Relaxed crystal structures

Sr2Bi2O2Te3 (C2/m), relaxed in r2SCAN:
{"group": "C2/m", "cell": {"a": 14.436, "b": 4.299, "c": 9.743, "beta": 121.5}, "sites": [["Sr", "4i", 0.1226, 0, 0.4096], ["Bi", "4i", 0.3106, 0, 0.8581], ["O", "4i", 0.3117, 0, 0.6416], ["Te", "2a", 0, 0, 0], ["Te", "4i", 0.3698, 0, 0.2792]]}

Sr2Bi2Te5 (P-3m1), relaxed in r2SCAN:
{"group": "P-3m1", "cell": {"a": 4.563, "c": 18.492}, "sites": [["Sr", "2d", "1/3", "2/3", 0.108], ["Bi", "2c", 0, 0, 0.3261], ["Te", "1a", 0, 0, 0], ["Te", "2d", "1/3", "2/3", 0.4137], ["Te", "2d", "1/3", "2/3", 0.783]]}

BaSrCeBiO6 (P-1), relaxed in r2SCAN:
{"group": "P-1", "cell": {"a": 6.089, "b": 6.206, "c": 8.68, "alpha": 89.92, "beta": 89.91, "gamma": 89.84}, "sites": [["Ba", "2i", 0.0065, 0.5337, 0.7526], ["Sr", "2i", 0.4845, 0.0422, 0.752], ["Ce", "1a", 0, 0, 0], ["Ce", "1h", 0.5, 0.5, 0.5], ["Bi", "1b", 0, 0, 0.5], ["Bi", "1e", 0.5, 0.5, 0], ["O", "2i", 0.0981, 0.0095, 0.2662], ["O", "2i", 0.1932, 0.2894, 0.9603], ["O", "2i", 0.2107, 0.2682, 0.542], ["O", "2i", 0.2724, 0.794, 0.5544], ["O", "2i", 0.2958, 0.8107, 0.9472], ["O", "2i", 0.4254, 0.5465, 0.2629]]}

KSrCeBiO6 (P-1), relaxed in r2SCAN:
{"group": "P-1", "cell": {"a": 6.011, "b": 6.043, "c": 8.468, "alpha": 90.33, "beta": 90.14, "gamma": 89.96}, "sites": [["K", "2i", 0.0072, 0.5199, 0.7496], ["Sr", "2i", 0.4947, 0.0318, 0.7507], ["Ce", "1a", 0, 0, 0], ["Ce", "1h", 0.5, 0.5, 0.5], ["Bi", "1b", 0, 0, 0.5], ["Bi", "1e", 0.5, 0.5, 0], ["O", "2i", 0.0792, 0.0014, 0.2575], ["O", "2i", 0.2368, 0.2748, 0.9675], ["O", "2i", 0.2268, 0.2597, 0.5352], ["O", "2i", 0.28, 0.7946, 0.5397], ["O", "2i", 0.3006, 0.7844, 0.9617], ["O", "2i", 0.4401, 0.5308, 0.2429]]}

SrBi2Te4 (R-3m), relaxed in r2SCAN:
{"group": "R-3m", "cell": {"a": 4.509, "c": 44.091}, "sites": [["Sr", "3a", 0, 0, 0], ["Bi", "6c", 0, 0, 0.4257], ["Te", "6c", 0, 0, 0.1297], ["Te", "6c", 0, 0, 0.2872]]}
